Relaxed structures from a DFT study of the etch step (*NH)2(*O)Si(OH) + HF(g) + H2O(g) → (*NH)(*O)SiF(OH) + *NH2 + H2O(g) (HF breaking the Si-N back bond, with H2O as the proton's relay) on amorphous Si2N2O with 1.7 NH2, 3.4 OH and 3.4 NH per nm²

They can include metastable forms, forms that only their symmetry keeps from distorting, and reference structures, such as a clean host or a free molecule. Many lattices were held, and may come from another functional. Learned potentials proposed many of the starting structures, and made any amorphous part.

A slab (1 F, 27 H, 38 N, 19 O and 35 Si atoms), relaxed in r2SCAN+rVV10 with the first 43 atoms held:
120
Lattice="10.922 0 0 0.0679 10.7905 0 0 0 27.5" pbc="T T F"
H 0.708 9.594 6
H 10.115 7.177 6.79
N 0.896 10.101 6.853
H 7.609 5.787 6.981
H 4.85 7.588 7.139
H 3.106 3.447 7.18
H 0.412 4.178 7.151
H 6.426 8.573 7.28
H 3.903 5.499 7.486
H 7.761 3.693 7.649
O 9.733 1.228 7.785
H 4.053 0.94 7.923
N 7.094 8.241 7.956
Si 10.594 10.637 7.956
N 2.712 3.195 8.079
Si 4.576 6.609 8.206
Si 7.427 6.565 8.23
Si 10.137 7.73 8.165
N 9.49 9.339 8.226
N 7.232 0.273 8.261
Si 1.631 9.395 8.302
H 3.095 9.39 8.338
N 7.762 3.069 8.437
Si 1.142 3.917 8.402
H 6.286 0.528 8.525
Si 8.35 1.501 8.583
N 0.922 7.84 8.628
Si 3.59 1.934 8.909
Si 7.85 9.495 8.861
N 6.018 6.035 9.082
N 8.939 6.819 9.06
N 0.775 10.541 9.269
N 3.588 7.161 9.469
O 0.424 2.97 9.571
N 1.164 5.246 9.554
Si 1.85 6.815 9.665
O 4.874 2.335 9.835
O 2.588 1.441 10.069
Si 8.107 3.356 10.133
N 8.503 1.684 10.305
N 9.365 4.446 10.44
Si 9.002 6.091 10.548
Si 0.161 4.258 10.594
Si 1.462 0.436 10.601
N 7.648 9.661 10.61
Si 6.165 5.467 10.731
N 6.682 3.83 10.959
Si 3.842 7.172 11.179
Si 7.754 0.545 11.256
Si 5.533 2.593 11.314
O 10.347 6.589 11.295
N 2.107 7.251 11.344
O 2.461 10.036 11.258
N 7.525 6.318 11.387
O 4.797 5.888 11.498
N 0.416 1.028 11.866
N 6.261 1.126 11.976
O 4.425 8.373 12.103
Si 1.827 8.78 12.054
N 0.154 9.099 12.081
O 4.546 3.417 12.305
N 0.44 3.992 12.327
Si 7.967 9.207 12.316
N 8.8 10.727 12.527
Si 10.443 7.632 12.553
Si 10.462 10.602 12.668
Si 0.859 2.376 12.845
Si 8.014 6.422 13.029
N 8.847 7.916 12.964
N 2.472 2.164 13.26
N 6.652 9.321 13.418
Si 5.948 0.17 13.454
Si 3.607 3.397 13.624
Si 10.744 5.073 13.628
Si 4.036 8.952 13.634
N 9.001 5.151 13.711
N 0.391 6.708 13.692
N 2.358 8.656 13.684
N 4.341 10.654 13.731
O 0.044 2.148 14.28
O 2.925 4.698 14.27
N 6.914 6.45 14.309
O 10.73 10.482 14.299
Si 3.277 1.097 14.364
O 6.639 0.983 14.701
O 6.753 3.699 14.694
Si 1.476 7.607 14.723
Si 6.479 8.097 14.724
N 4.392 2.388 14.809
Si 7.709 4.996 14.941
N 4.803 8.179 14.931
Si 0.385 0.855 15.238
N 0.451 4.539 15.232
Si 6.035 2.368 15.311
H 0.297 3.529 15.318
H 10.942 9.15 15.32
H 4.273 7.417 15.356
N 2.062 0.645 15.485
N 2.435 6.674 15.775
O 0.56 8.482 15.784
Si 2.19 4.964 15.902
H 10.746 4.955 15.931
O 7.377 8.586 15.998
H 3.64 3.286 16.123
H 2.294 0 16.233
N 8.22 4.969 16.531
H 7.809 7.918 16.541
H 9.62 0.817 16.695
O 10.574 0.945 16.671
O 3.098 3.866 16.693
H 2.319 7.075 16.704
H 10.504 7.551 16.934
N 6.315 2.334 16.995
H 8.817 5.675 16.966
H 7.92 4.221 17.14
H 6.327 1.42 17.429
F 1.334 5.196 17.386
O 10.066 6.888 17.504
H 5.782 2.97 17.575
H 10.804 6.326 17.793

A slab (1 F, 27 H, 38 N, 19 O and 35 Si atoms), relaxed in r2SCAN+rVV10 with the first 43 atoms held:
120
Lattice="10.922 0 0 0.0679 10.7905 0 0 0 27.5" pbc="T T F"
H 0.708 9.594 6
H 10.115 7.177 6.79
N 0.896 10.101 6.853
H 7.609 5.787 6.981
H 4.85 7.588 7.139
H 3.106 3.447 7.18
H 0.412 4.178 7.151
H 6.426 8.573 7.28
H 3.903 5.499 7.486
H 7.761 3.693 7.649
O 9.733 1.228 7.785
H 4.053 0.94 7.923
N 7.094 8.241 7.956
Si 10.594 10.637 7.956
N 2.712 3.195 8.079
Si 4.576 6.609 8.206
Si 7.427 6.565 8.23
Si 10.137 7.73 8.165
N 9.49 9.339 8.226
N 7.232 0.273 8.261
Si 1.631 9.395 8.302
H 3.095 9.39 8.338
N 7.762 3.069 8.437
Si 1.142 3.917 8.402
H 6.286 0.528 8.525
Si 8.35 1.501 8.583
N 0.922 7.84 8.628
Si 3.59 1.934 8.909
Si 7.85 9.495 8.861
N 6.018 6.035 9.082
N 8.939 6.819 9.06
N 0.775 10.541 9.269
N 3.588 7.161 9.469
O 0.424 2.97 9.571
N 1.164 5.246 9.554
Si 1.85 6.815 9.665
O 4.874 2.335 9.835
O 2.588 1.441 10.069
Si 8.107 3.356 10.133
N 8.503 1.684 10.305
N 9.365 4.446 10.44
Si 9.002 6.091 10.548
Si 0.161 4.258 10.594
Si 1.469 0.427 10.61
N 7.666 9.659 10.609
Si 6.161 5.463 10.722
N 6.688 3.83 10.953
Si 3.835 7.158 11.187
Si 7.776 0.537 11.255
Si 5.568 2.567 11.288
O 10.333 6.608 11.298
O 2.451 10.003 11.259
N 7.511 6.332 11.365
N 2.101 7.229 11.351
O 4.789 5.867 11.491
N 0.474 1.02 11.915
N 6.272 1.106 11.95
O 4.4 8.347 12.143
Si 1.811 8.752 12.066
N 0.146 9.083 12.118
O 4.588 3.349 12.294
N 0.388 4.008 12.339
Si 7.966 9.213 12.314
N 8.818 10.726 12.53
Si 10.421 7.612 12.582
Si 10.48 10.601 12.698
Si 0.849 2.424 12.88
Si 7.959 6.443 13.009
N 8.823 7.919 12.983
Si 5.907 0.168 13.416
N 2.456 2.31 13.381
N 6.621 9.329 13.379
Si 3.993 8.98 13.648
Si 3.749 3.382 13.654
Si 10.65 5.02 13.726
N 8.895 5.155 13.702
N 0.34 6.672 13.73
N 2.331 8.606 13.713
N 4.28 10.696 13.686
O 3.509 4.88 14.233
O 10.898 2.132 14.256
N 6.829 6.493 14.267
O 10.716 10.458 14.342
Si 3.253 1.14 14.41
O 6.633 0.952 14.664
O 6.719 3.68 14.686
Si 1.431 7.551 14.742
Si 6.458 8.149 14.724
N 4.412 2.367 14.875
Si 7.598 5.038 14.903
N 4.797 8.322 14.979
Si 0.346 0.887 15.238
N 0.289 4.498 15.238
Si 6.056 2.324 15.317
H 0.089 9.178 15.318
N 2.022 0.644 15.494
H 4.33 7.683 15.605
H 0.067 3.617 15.659
Si 3.372 5.291 15.804
O 0.548 8.461 15.815
H 0.459 5.218 15.925
N 2.343 6.641 15.866
O 7.284 8.599 16.042
H 2.298 10.684 16.146
H 8.095 8.154 16.355
H 9.555 0.958 16.64
N 7.794 5.121 16.589
H 5.619 5.391 16.598
O 4.72 5.752 16.566
O 10.518 0.986 16.672
F 2.771 4.097 16.663
H 2.286 7.067 16.785
H 10.266 7.821 16.764
N 6.467 2.236 16.978
H 8.372 5.859 16.984
H 7.959 4.234 17.052
O 9.475 7.497 17.268
H 6.425 1.304 17.372
H 6.015 2.882 17.613
H 9.483 7.98 18.1

A slab (1 F, 27 H, 38 N, 19 O and 35 Si atoms), relaxed in r2SCAN+rVV10 with the first 43 atoms held:
120
Lattice="10.922 0 0 0.0679 10.7905 0 0 0 27.5" pbc="T T F"
H 0.708 9.594 6
H 10.115 7.177 6.79
N 0.896 10.101 6.853
H 7.609 5.787 6.981
H 4.85 7.588 7.139
H 3.106 3.447 7.18
H 0.412 4.178 7.151
H 6.426 8.573 7.28
H 3.903 5.499 7.486
H 7.761 3.693 7.649
O 9.733 1.228 7.785
H 4.053 0.94 7.923
N 7.094 8.241 7.956
Si 10.594 10.637 7.956
N 2.712 3.195 8.079
Si 4.576 6.609 8.206
Si 7.427 6.565 8.23
Si 10.137 7.73 8.165
N 9.49 9.339 8.226
N 7.232 0.273 8.261
Si 1.631 9.395 8.302
H 3.095 9.39 8.338
N 7.762 3.069 8.437
Si 1.142 3.917 8.402
H 6.286 0.528 8.525
Si 8.35 1.501 8.583
N 0.922 7.84 8.628
Si 3.59 1.934 8.909
Si 7.85 9.495 8.861
N 6.018 6.035 9.082
N 8.939 6.819 9.06
N 0.775 10.541 9.269
N 3.588 7.161 9.469
O 0.424 2.97 9.571
N 1.164 5.246 9.554
Si 1.85 6.815 9.665
O 4.874 2.335 9.835
O 2.588 1.441 10.069
Si 8.107 3.356 10.133
N 8.503 1.684 10.305
N 9.365 4.446 10.44
Si 9.002 6.091 10.548
Si 0.161 4.258 10.594
Si 1.457 0.441 10.609
N 7.652 9.662 10.613
Si 6.164 5.465 10.728
N 6.687 3.828 10.953
Si 3.832 7.169 11.186
Si 7.765 0.541 11.258
Si 5.566 2.568 11.289
O 10.335 6.611 11.289
N 2.103 7.255 11.347
O 2.453 10.033 11.272
N 7.522 6.312 11.386
O 4.795 5.886 11.497
N 0.432 1.042 11.884
N 6.262 1.11 11.971
O 4.401 8.359 12.149
Si 1.796 8.779 12.062
N 0.13 9.11 12.067
O 4.586 3.366 12.285
N 0.412 4.022 12.324
Si 7.958 9.218 12.322
N 8.798 10.734 12.539
Si 10.419 7.644 12.551
Si 10.467 10.617 12.682
Si 0.828 2.42 12.871
Si 8.001 6.423 13.028
N 8.822 7.923 12.971
N 2.449 2.229 13.327
N 6.627 9.341 13.417
Si 5.923 0.188 13.458
Si 3.682 3.369 13.597
Si 3.974 8.985 13.641
Si 10.728 5.075 13.718
N 0.356 6.745 13.703
N 2.307 8.67 13.713
N 8.968 5.169 13.766
N 4.309 10.679 13.778
O 3.188 4.823 14.098
O 10.891 2.141 14.26
N 6.854 6.48 14.273
O 10.736 10.46 14.306
Si 3.24 1.137 14.429
O 6.603 1.002 14.709
O 6.753 3.726 14.749
Si 6.459 8.113 14.71
Si 1.369 7.667 14.775
N 4.375 2.421 14.874
Si 7.654 5.065 14.974
N 4.754 8.209 14.97
N 0.614 4.562 15.141
Si 0.331 0.875 15.234
H 4.283 7.34 15.242
Si 6.035 2.389 15.36
N 2.011 0.696 15.531
Si 2.247 4.999 15.454
H 0.312 3.702 15.572
H 10.783 9.078 15.559
N 2.356 6.671 15.776
O 0.524 8.472 15.918
O 7.338 8.444 16.033
H 2.258 0.039 16.267
H 4.272 9.062 16.319
H 3.354 3.376 16.455
N 8.003 5.214 16.613
H 7.086 9.191 16.604
H 9.534 0.913 16.655
O 10.496 0.964 16.661
O 2.819 4.146 16.711
H 2.129 6.87 16.747
N 6.394 2.334 17.016
H 8.473 6.042 16.952
O 4.026 9.627 17.133
H 8.208 4.393 17.164
H 6.303 1.45 17.503
H 6.147 3.114 17.607
H 5.332 10.039 17.592
H 3.603 9.031 17.762
F 6.279 10.285 17.787

A slab (1 F, 27 H, 38 N, 19 O and 35 Si atoms), relaxed in r2SCAN+rVV10 with the first 43 atoms held:
120
Lattice="10.922 0 0 0.0679 10.7905 0 0 0 27.5" pbc="T T F"
H 0.708 9.594 6
H 10.115 7.177 6.79
N 0.896 10.101 6.853
H 7.609 5.787 6.981
H 4.85 7.588 7.139
H 3.106 3.447 7.18
H 0.412 4.178 7.151
H 6.426 8.573 7.28
H 3.903 5.499 7.486
H 7.761 3.693 7.649
O 9.733 1.228 7.785
H 4.053 0.94 7.923
N 7.094 8.241 7.956
Si 10.594 10.637 7.956
N 2.712 3.195 8.079
Si 4.576 6.609 8.206
Si 7.427 6.565 8.23
Si 10.137 7.73 8.165
N 9.49 9.339 8.226
N 7.232 0.273 8.261
Si 1.631 9.395 8.302
H 3.095 9.39 8.338
N 7.762 3.069 8.437
Si 1.142 3.917 8.402
H 6.286 0.528 8.525
Si 8.35 1.501 8.583
N 0.922 7.84 8.628
Si 3.59 1.934 8.909
Si 7.85 9.495 8.861
N 6.018 6.035 9.082
N 8.939 6.819 9.06
N 0.775 10.541 9.269
N 3.588 7.161 9.469
O 0.424 2.97 9.571
N 1.164 5.246 9.554
Si 1.85 6.815 9.665
O 4.874 2.335 9.835
O 2.588 1.441 10.069
Si 8.107 3.356 10.133
N 8.503 1.684 10.305
N 9.365 4.446 10.44
Si 9.002 6.091 10.548
Si 0.161 4.258 10.594
Si 1.457 0.441 10.607
N 7.652 9.654 10.614
Si 6.161 5.464 10.728
N 6.686 3.827 10.953
Si 3.834 7.18 11.188
Si 7.765 0.534 11.251
Si 5.57 2.562 11.288
O 10.335 6.606 11.293
N 2.102 7.255 11.348
O 2.448 10.033 11.268
N 7.522 6.306 11.383
O 4.794 5.891 11.498
N 0.435 1.042 11.887
N 6.262 1.1 11.953
O 4.39 8.381 12.14
Si 1.799 8.78 12.062
N 0.129 9.108 12.073
O 4.608 3.357 12.308
N 0.417 4.021 12.325
Si 7.954 9.215 12.333
N 8.798 10.731 12.534
Si 10.413 7.642 12.552
Si 10.464 10.616 12.68
Si 0.834 2.419 12.871
Si 7.986 6.409 13.027
N 8.814 7.91 12.974
N 2.452 2.24 13.339
N 6.633 9.348 13.438
Si 5.923 0.197 13.455
Si 3.69 3.375 13.608
Si 10.736 5.074 13.708
N 0.358 6.743 13.703
N 2.305 8.684 13.713
Si 3.981 8.994 13.655
N 8.974 5.158 13.768
N 4.308 10.7 13.762
O 3.182 4.835 14.088
O 10.898 2.151 14.264
N 6.836 6.448 14.263
O 10.724 10.471 14.307
Si 3.244 1.142 14.434
O 6.605 1.063 14.664
Si 6.435 8.094 14.711
Si 1.367 7.685 14.767
N 4.361 2.442 14.912
N 4.76 8.217 14.948
O 6.735 3.791 15
Si 7.713 5.094 15.014
Si 0.323 0.88 15.236
N 0.609 4.571 15.155
H 4.218 7.45 15.344
Si 6.021 2.38 15.434
Si 2.241 5.029 15.433
N 2.008 0.689 15.529
H 0.335 3.678 15.54
H 10.772 9.096 15.529
N 2.344 6.69 15.784
O 0.494 8.475 15.9
O 7.304 8.451 16.048
H 2.28 10.787 16.244
H 3.388 3.404 16.397
H 7.809 7.699 16.396
N 8.332 5.445 16.549
H 9.332 5.569 16.642
H 9.54 0.932 16.678
O 10.502 0.975 16.666
O 2.881 4.191 16.691
H 2.112 6.907 16.751
N 6.307 2.15 17.077
H 7.909 5.075 17.395
H 6.178 1.25 17.511
H 3.942 5.255 17.616
H 4.706 6.617 17.554
H 6.375 2.904 17.748
O 4.546 5.851 18.116
H 5.767 5.125 18.508
F 6.57 4.592 18.715

A slab (1 F, 27 H, 38 N, 19 O and 35 Si atoms), relaxed in r2SCAN+rVV10 with the first 43 atoms held:
120
Lattice="10.922 0 0 0.0679 10.7905 0 0 0 27.5" pbc="T T F"
H 0.708 9.594 6
H 10.115 7.177 6.79
N 0.896 10.101 6.853
H 7.609 5.787 6.981
H 4.85 7.588 7.139
H 3.106 3.447 7.18
H 0.412 4.178 7.151
H 6.426 8.573 7.28
H 3.903 5.499 7.486
H 7.761 3.693 7.649
O 9.733 1.228 7.785
H 4.053 0.94 7.923
N 7.094 8.241 7.956
Si 10.594 10.637 7.956
N 2.712 3.195 8.079
Si 4.576 6.609 8.206
Si 7.427 6.565 8.23
Si 10.137 7.73 8.165
N 9.49 9.339 8.226
N 7.232 0.273 8.261
Si 1.631 9.395 8.302
H 3.095 9.39 8.338
N 7.762 3.069 8.437
Si 1.142 3.917 8.402
H 6.286 0.528 8.525
Si 8.35 1.501 8.583
N 0.922 7.84 8.628
Si 3.59 1.934 8.909
Si 7.85 9.495 8.861
N 6.018 6.035 9.082
N 8.939 6.819 9.06
N 0.775 10.541 9.269
N 3.588 7.161 9.469
O 0.424 2.97 9.571
N 1.164 5.246 9.554
Si 1.85 6.815 9.665
O 4.874 2.335 9.835
O 2.588 1.441 10.069
Si 8.107 3.356 10.133
N 8.503 1.684 10.305
N 9.365 4.446 10.44
Si 9.002 6.091 10.548
Si 0.161 4.258 10.594
Si 1.456 0.441 10.608
N 7.656 9.655 10.61
Si 6.164 5.466 10.731
N 6.688 3.828 10.953
Si 3.832 7.175 11.186
Si 7.769 0.534 11.253
Si 5.571 2.564 11.285
O 10.336 6.61 11.289
N 2.101 7.255 11.347
O 2.448 10.032 11.267
N 7.524 6.304 11.396
O 4.794 5.889 11.499
N 0.434 1.04 11.889
N 6.265 1.104 11.956
O 4.391 8.375 12.134
Si 1.801 8.78 12.063
N 0.132 9.108 12.084
O 4.604 3.357 12.3
N 0.421 4.024 12.321
Si 7.96 9.207 12.319
N 8.798 10.726 12.536
Si 10.42 7.638 12.556
Si 10.465 10.616 12.69
Si 0.831 2.423 12.867
Si 8.001 6.404 13.045
N 8.821 7.91 12.976
N 2.45 2.237 13.331
Si 5.914 0.184 13.437
N 6.624 9.338 13.404
Si 3.69 3.369 13.602
Si 3.982 8.983 13.649
Si 10.744 5.066 13.717
N 0.365 6.737 13.703
N 2.309 8.678 13.712
N 4.302 10.689 13.747
N 8.985 5.152 13.774
O 3.199 4.831 14.088
O 10.888 2.158 14.251
N 6.872 6.453 14.306
O 10.711 10.48 14.323
Si 3.239 1.132 14.417
O 6.592 1.007 14.686
Si 6.442 8.097 14.69
Si 1.375 7.677 14.769
N 4.366 2.423 14.893
O 6.757 3.744 14.942
N 4.767 8.206 14.94
Si 7.729 5.057 15.028
N 0.645 4.553 15.137
Si 0.321 0.902 15.232
H 4.22 7.441 15.335
Si 6.023 2.362 15.413
Si 2.26 5.025 15.434
N 2.007 0.678 15.513
H 10.792 9.099 15.525
H 0.281 3.769 15.658
N 2.366 6.688 15.777
O 0.513 8.478 15.9
O 7.353 8.486 15.996
H 7.397 9.426 16.199
H 2.267 10.746 16.201
H 3.389 3.397 16.417
N 8.351 5.179 16.58
O 10.518 1.028 16.67
H 9.57 1.194 16.694
O 2.911 4.203 16.699
H 2.16 6.911 16.749
H 8.953 5.96 16.805
N 6.312 2.158 17.065
H 7.849 4.85 17.398
H 4.916 6.543 17.443
H 6.012 1.317 17.535
H 4.026 5.264 17.571
H 6.381 2.932 17.716
O 4.653 5.848 18.056
H 5.797 5.061 18.553
F 6.553 4.488 18.82

A slab (1 F, 27 H, 38 N, 19 O and 35 Si atoms), relaxed in r2SCAN+rVV10 with the first 43 atoms held:
120
Lattice="10.922 0 0 0.0679 10.7905 0 0 0 27.5" pbc="T T F"
H 0.708 9.594 6
H 10.115 7.177 6.79
N 0.896 10.101 6.853
H 7.609 5.787 6.981
H 4.85 7.588 7.139
H 3.106 3.447 7.18
H 0.412 4.178 7.151
H 6.426 8.573 7.28
H 3.903 5.499 7.486
H 7.761 3.693 7.649
O 9.733 1.228 7.785
H 4.053 0.94 7.923
N 7.094 8.241 7.956
Si 10.594 10.637 7.956
N 2.712 3.195 8.079
Si 4.576 6.609 8.206
Si 7.427 6.565 8.23
Si 10.137 7.73 8.165
N 9.49 9.339 8.226
N 7.232 0.273 8.261
Si 1.631 9.395 8.302
H 3.095 9.39 8.338
N 7.762 3.069 8.437
Si 1.142 3.917 8.402
H 6.286 0.528 8.525
Si 8.35 1.501 8.583
N 0.922 7.84 8.628
Si 3.59 1.934 8.909
Si 7.85 9.495 8.861
N 6.018 6.035 9.082
N 8.939 6.819 9.06
N 0.775 10.541 9.269
N 3.588 7.161 9.469
O 0.424 2.97 9.571
N 1.164 5.246 9.554
Si 1.85 6.815 9.665
O 4.874 2.335 9.835
O 2.588 1.441 10.069
Si 8.107 3.356 10.133
N 8.503 1.684 10.305
N 9.365 4.446 10.44
Si 9.002 6.091 10.548
Si 0.161 4.258 10.594
Si 1.455 0.443 10.605
N 7.653 9.656 10.612
Si 6.165 5.466 10.732
N 6.688 3.828 10.954
Si 3.835 7.175 11.186
Si 7.765 0.536 11.254
Si 5.569 2.564 11.287
O 10.339 6.606 11.288
N 2.103 7.256 11.347
O 2.451 10.039 11.265
N 7.526 6.308 11.394
O 4.796 5.889 11.499
N 0.422 1.041 11.878
N 6.265 1.106 11.964
O 4.395 8.376 12.132
Si 1.807 8.784 12.057
N 0.136 9.107 12.074
O 4.583 3.359 12.28
N 0.413 4.019 12.329
Si 7.96 9.211 12.324
Si 10.426 7.638 12.549
N 8.797 10.73 12.534
Si 10.462 10.613 12.674
Si 0.824 2.414 12.861
Si 8.003 6.42 13.04
N 8.83 7.917 12.973
N 2.441 2.214 13.311
N 6.636 9.339 13.423
Si 5.923 0.183 13.452
Si 3.667 3.362 13.582
Si 10.733 5.072 13.718
N 0.368 6.735 13.699
N 2.313 8.689 13.705
Si 3.991 8.978 13.651
N 4.309 10.684 13.745
N 8.975 5.165 13.783
O 3.154 4.81 14.069
O 10.901 2.16 14.266
N 6.861 6.467 14.285
O 10.722 10.482 14.305
Si 3.237 1.121 14.406
O 6.601 1.015 14.693
Si 1.402 7.666 14.749
Si 6.442 8.112 14.709
O 6.706 3.73 14.751
N 4.349 2.418 14.867
N 4.768 8.208 14.943
Si 7.649 5.043 14.978
Si 0.331 0.889 15.235
N 0.594 4.592 15.186
Si 6.003 2.383 15.344
H 4.243 7.452 15.379
H 10.832 9.155 15.395
N 2.012 0.681 15.517
H 0.351 3.672 15.529
Si 2.265 5.013 15.453
N 2.354 6.677 15.762
O 0.477 8.495 15.836
O 7.358 8.579 15.985
H 2.221 0.005 16.246
H 3.358 3.357 16.391
N 8.001 5.114 16.62
H 9.549 0.885 16.67
O 10.508 0.972 16.664
O 2.843 4.131 16.681
H 10.792 5.751 16.676
H 7.51 7.902 16.653
H 2.323 6.921 16.756
H 10.635 7.273 16.841
N 6.318 2.297 17.019
H 8.758 5.67 17.007
H 7.832 4.277 17.164
O 10.506 6.427 17.33
H 6.303 1.379 17.444
H 5.882 2.966 17.64
H 0.849 6.626 18.255
F 1.725 6.842 18.6

A slab (1 F, 25 H, 38 N, 18 O and 35 Si atoms), relaxed in r2SCAN+rVV10 with the first 43 atoms held:
117
Lattice="10.922 0 0 0.0679 10.7905 0 0 0 27.5" pbc="T T F"
H 0.708 9.594 6
H 10.115 7.177 6.79
N 0.896 10.101 6.853
H 7.609 5.787 6.981
H 4.85 7.588 7.139
H 3.106 3.447 7.18
H 0.412 4.178 7.151
H 6.426 8.573 7.28
H 3.903 5.499 7.486
H 7.761 3.693 7.649
O 9.733 1.228 7.785
H 4.053 0.94 7.923
N 7.094 8.241 7.956
Si 10.594 10.637 7.956
N 2.712 3.195 8.079
Si 4.576 6.609 8.206
Si 7.427 6.565 8.23
Si 10.137 7.73 8.165
N 9.49 9.339 8.226
N 7.232 0.273 8.261
Si 1.631 9.395 8.302
H 3.095 9.39 8.338
N 7.762 3.069 8.437
Si 1.142 3.917 8.402
H 6.286 0.528 8.525
Si 8.35 1.501 8.583
N 0.922 7.84 8.628
Si 3.59 1.934 8.909
Si 7.85 9.495 8.861
N 6.018 6.035 9.082
N 8.939 6.819 9.06
N 0.775 10.541 9.269
N 3.588 7.161 9.469
O 0.424 2.97 9.571
N 1.164 5.246 9.554
Si 1.85 6.815 9.665
O 4.874 2.335 9.835
O 2.588 1.441 10.069
Si 8.107 3.356 10.133
N 8.503 1.684 10.305
N 9.365 4.446 10.44
Si 9.002 6.091 10.548
Si 0.161 4.258 10.594
Si 1.47 0.424 10.614
N 7.665 9.659 10.605
Si 6.157 5.461 10.717
N 6.689 3.83 10.954
Si 3.831 7.156 11.191
Si 7.776 0.539 11.256
Si 5.568 2.567 11.288
N 7.508 6.335 11.349
O 10.325 6.613 11.305
O 2.446 9.998 11.267
N 2.098 7.229 11.352
O 4.785 5.863 11.486
N 0.477 1.019 11.924
N 6.269 1.104 11.949
Si 1.807 8.748 12.082
N 0.141 9.082 12.134
O 4.392 8.333 12.167
O 4.593 3.346 12.3
N 0.383 4.009 12.342
Si 7.968 9.21 12.301
N 8.815 10.722 12.528
Si 10.416 7.61 12.595
Si 10.479 10.603 12.711
Si 0.852 2.427 12.886
Si 7.949 6.436 12.989
N 8.811 7.916 12.993
Si 5.898 0.164 13.41
N 2.459 2.314 13.393
N 6.617 9.325 13.359
Si 3.758 3.379 13.663
Si 10.641 5.022 13.738
N 8.881 5.159 13.701
N 0.332 6.67 13.738
N 2.321 8.599 13.731
Si 3.978 8.975 13.669
N 4.275 10.689 13.691
O 3.523 4.879 14.236
N 6.772 6.47 14.202
O 10.902 2.136 14.261
Si 3.251 1.138 14.419
O 10.688 10.465 14.358
O 6.631 0.929 14.665
O 6.751 3.658 14.709
Si 6.449 8.128 14.668
Si 1.401 7.562 14.776
N 4.424 2.358 14.879
Si 7.57 5.053 14.883
N 4.809 8.332 15.007
Si 0.339 0.888 15.246
Si 6.07 2.305 15.329
N 0.227 4.511 15.266
H 10.963 9.139 15.412
N 2.018 0.632 15.492
H 4.344 7.675 15.618
H 0.157 3.597 15.662
Si 3.379 5.295 15.806
H 8.31 8.69 15.759
H 0.572 5.206 15.908
N 2.343 6.636 15.87
O 0.526 8.426 15.864
O 7.392 8.487 15.966
H 2.284 10.658 16.131
F 2.761 4.094 16.647
N 7.703 5.267 16.572
H 5.626 5.38 16.608
O 4.726 5.746 16.571
O 10.53 1.026 16.684
H 9.568 1.078 16.679
H 2.237 7.026 16.803
H 8.027 6.169 16.902
N 6.504 2.214 16.979
H 8.104 4.513 17.116
H 6.386 1.307 17.415
H 6.167 2.931 17.608
